Relaxed structures from a DFT study of a free-standing (011) film of 8 cation layers cut from monoclinic (P21/c) Hf0.5Zr0.5O2; Hf and Zr in alternate planes, with 5 H2O taken up on each face per 38 Å² cell

They can include metastable forms, forms that only their symmetry keeps from distorting, and reference structures, such as a clean host or a free molecule. Many lattices were held, and may come from another functional. Learned potentials proposed many of the starting structures, and made any amorphous part.

A film (20 H, 8 Hf, 42 O and 8 Zr atoms), relaxed in r2SCAN+rVV10:
78
Lattice="5.1073 0 0 0.8419 7.3607 0 0 0 35.6" pbc="T T F"
H 2.253 6.794 7.002
O 2.284 6.497 7.913
H 2.399 7.326 8.509
H 3.183 5.274 8.848
H 1.229 5.444 8.769
O 4.23 2.273 8.913
H 3.901 3.192 8.898
H 0.906 1.638 9.121
H 3.429 1.747 9.113
O 0.937 4.757 9.408
O 1.658 1.129 9.469
H 5.031 4.817 9.51
O 3.537 4.819 9.635
H 4.324 6.789 10.269
H 5.078 2.771 10.44
O 3.52 0.065 10.994
O 0.579 2.912 11.203
Zr 2.205 4.504 11.256
O 1.668 6.468 11.54
Hf 1.739 1.028 11.565
O 2.982 2.654 11.954
O 3.903 4.986 12.33
Zr 5.132 6.535 12.836
O 0.227 1.163 13.086
Hf 4.612 3.155 13.159
O 1.1 4.567 13.25
O 2.635 0.325 13.385
O 3.412 3.603 14.7
O 5.767 6.557 14.875
Zr 1.384 0.694 14.955
O 0.674 2.729 15.065
Hf 1.755 4.66 15.285
O 3.006 6.205 15.748
O 3.047 1.229 16.035
Zr 4.239 2.794 16.546
O 5.309 4.761 16.765
Hf 4.66 6.779 16.833
O 0.276 0.884 16.95
O 2.534 3.828 17.094
O 3.453 7.246 18.39
O 4.893 2.832 18.587
Zr 1.353 4.306 18.681
O 5.805 6.345 18.734
Hf 0.924 0.926 18.964
O 2.132 2.465 19.495
O 3.042 4.846 19.723
Zr 4.255 6.422 20.225
O 4.483 1.021 20.437
Hf 3.795 3.04 20.555
O 5.358 4.526 20.666
O 1.704 0.065 20.771
O 2.552 3.487 22.112
Zr 0.561 0.583 22.337
O 4.916 6.508 22.281
O 4.943 2.59 22.409
Hf 0.869 4.573 22.699
O 2.11 6.105 23.223
O 2.265 1.071 23.43
Zr 3.423 2.726 23.931
O 4.344 4.647 23.999
Hf 3.801 6.609 24.253
O 4.574 0.814 24.373
O 1.616 3.641 24.459
H 0.176 0.726 25.036
H 1.253 3.672 25.367
O 2.473 6.875 25.808
H 1.023 6.434 25.99
O 3.558 2.736 26.074
O 5.133 6.223 26.083
H 3.048 3.501 26.371
H 5.122 5.346 26.496
H 2.774 7.285 26.639
H 4.963 3.128 26.731
O 0.706 3.557 27.042
H 2.897 1.729 27.193
H 1.159 2.878 27.57
O 2.301 1.291 27.865
H 2.871 1.043 28.598

A film (20 H, 8 Hf, 42 O and 8 Zr atoms), relaxed in r2SCAN+rVV10:
78
Lattice="5.1073 0 0 0.8419 7.3607 0 0 0 36.2" pbc="T T F"
H 2.218 6.822 7.006
O 2.272 6.52 7.915
H 2.389 7.346 8.512
H 3.178 5.29 8.849
H 1.225 5.469 8.775
O 4.226 2.29 8.909
H 3.898 3.21 8.896
H 0.899 1.657 9.128
H 3.424 1.766 9.112
O 0.933 4.78 9.412
O 1.652 1.149 9.475
H 5.027 4.839 9.514
O 3.532 4.839 9.637
H 4.322 6.813 10.272
H 5.074 2.795 10.445
O 3.516 0.086 10.999
O 0.575 2.934 11.207
Zr 2.201 4.524 11.259
O 1.665 6.489 11.545
Hf 1.735 1.049 11.57
O 2.978 2.675 11.957
O 3.898 5.006 12.334
Zr 5.129 6.554 12.839
O 0.223 1.185 13.091
Hf 4.608 3.176 13.164
O 1.096 4.588 13.254
O 2.632 0.347 13.389
O 3.407 3.623 14.704
O 5.763 6.579 14.879
Zr 1.38 0.716 14.959
O 0.67 2.751 15.071
Hf 1.752 4.683 15.289
O 3.004 6.227 15.749
O 3.041 1.251 16.043
Zr 4.235 2.816 16.55
O 5.307 4.784 16.769
Hf 4.654 6.8 16.838
O 0.271 0.902 16.954
O 2.534 3.856 17.099
O 3.445 7.262 18.393
O 4.891 2.853 18.588
Zr 1.349 4.324 18.683
O 5.8 6.364 18.747
Hf 0.92 0.95 18.969
O 2.134 2.487 19.489
O 3.03 4.866 19.744
Zr 4.247 6.439 20.231
O 4.483 1.048 20.444
Hf 3.783 3.055 20.57
O 5.353 4.525 20.674
O 1.71 0.106 20.777
O 2.556 3.482 22.132
Zr 0.549 0.589 22.34
O 4.906 6.526 22.264
O 4.943 2.591 22.448
Hf 0.874 4.57 22.691
O 2.106 6.106 23.183
O 2.23 1.092 23.485
Zr 3.442 2.717 23.973
O 4.353 4.668 23.957
Hf 3.764 6.597 24.249
O 4.545 0.751 24.373
O 1.655 3.698 24.54
H 0.15 0.629 25.034
H 1.018 3.445 25.222
O 2.41 6.861 25.779
H 0.863 6.103 25.933
O 4.115 2.845 25.969
O 4.994 6.101 26.144
H 4.064 3.745 26.315
H 2.605 7.042 26.71
H 4.942 6.869 26.769
H 4.196 1.75 27.053
O 4.213 0.963 27.702
H 5.109 0.92 28.079
H 2.684 0.676 28.395
O 1.763 0.353 28.555
H 2.692 7.002 29.194

A film (20 H, 8 Hf, 42 O and 8 Zr atoms), relaxed in r2SCAN+rVV10:
78
Lattice="5.1073 0 0 0.8419 7.3607 0 0 0 35" pbc="T T F"
H 4.019 1.113 6.997
O 2.585 6.314 7.421
O 3.987 1.541 7.858
H 3.249 5.764 7.866
H 2.532 7.133 7.98
H 1.426 5.359 8.124
H 3.041 1.441 8.16
H 3.421 3.583 8.395
H 0.817 1.6 8.509
O 1.064 4.664 8.741
H 5.173 4.645 8.785
O 1.598 1.169 8.886
O 3.655 4.201 9.102
H 3.952 0.198 9.567
H 4.965 3.095 9.946
O 3.479 0.047 10.394
O 0.544 2.933 10.627
Zr 2.222 4.461 10.661
O 1.643 6.444 10.882
Hf 1.716 1.014 10.967
O 2.912 2.62 11.481
O 3.903 4.958 11.708
Zr 5.132 6.512 12.214
O 0.207 1.149 12.486
Hf 4.61 3.148 12.591
O 1.096 4.58 12.664
O 2.581 0.214 12.767
O 3.429 3.659 14.126
O 5.747 6.554 14.273
Zr 1.373 0.682 14.352
O 0.67 2.726 14.458
Hf 1.741 4.666 14.695
O 2.968 6.215 15.208
O 3.063 1.23 15.38
Zr 4.231 2.802 15.952
O 5.295 4.769 16.176
Hf 4.656 6.792 16.232
O 0.272 0.901 16.35
O 2.502 3.793 16.499
O 3.466 7.304 17.792
O 4.88 2.843 17.992
Zr 1.343 4.322 18.086
O 5.803 6.366 18.132
Hf 0.916 0.947 18.366
O 2.109 2.49 18.928
O 3.048 4.869 19.097
Zr 4.251 6.45 19.625
O 4.474 1.045 19.845
Hf 3.788 3.066 19.957
O 5.353 4.555 20.067
O 1.687 0.069 20.169
O 2.552 3.532 21.515
Zr 0.553 0.611 21.736
O 4.907 6.534 21.681
O 4.939 2.621 21.809
Hf 0.862 4.604 22.1
O 2.098 6.138 22.632
O 2.263 1.104 22.817
Zr 3.417 2.761 23.333
O 4.337 4.679 23.403
Hf 3.795 6.642 23.652
O 4.567 0.847 23.772
O 1.606 3.666 23.86
H 0.17 0.758 24.434
H 1.245 3.7 24.767
O 2.468 6.919 25.206
H 1.017 6.469 25.39
O 3.554 2.766 25.475
O 5.128 6.256 25.483
H 3.043 3.529 25.776
H 5.118 5.378 25.894
H 2.771 7.323 26.039
H 4.962 3.157 26.142
O 0.703 3.586 26.453
H 2.9 1.757 26.602
H 1.157 2.909 26.982
O 2.307 1.319 27.276
H 2.882 1.065 28.003
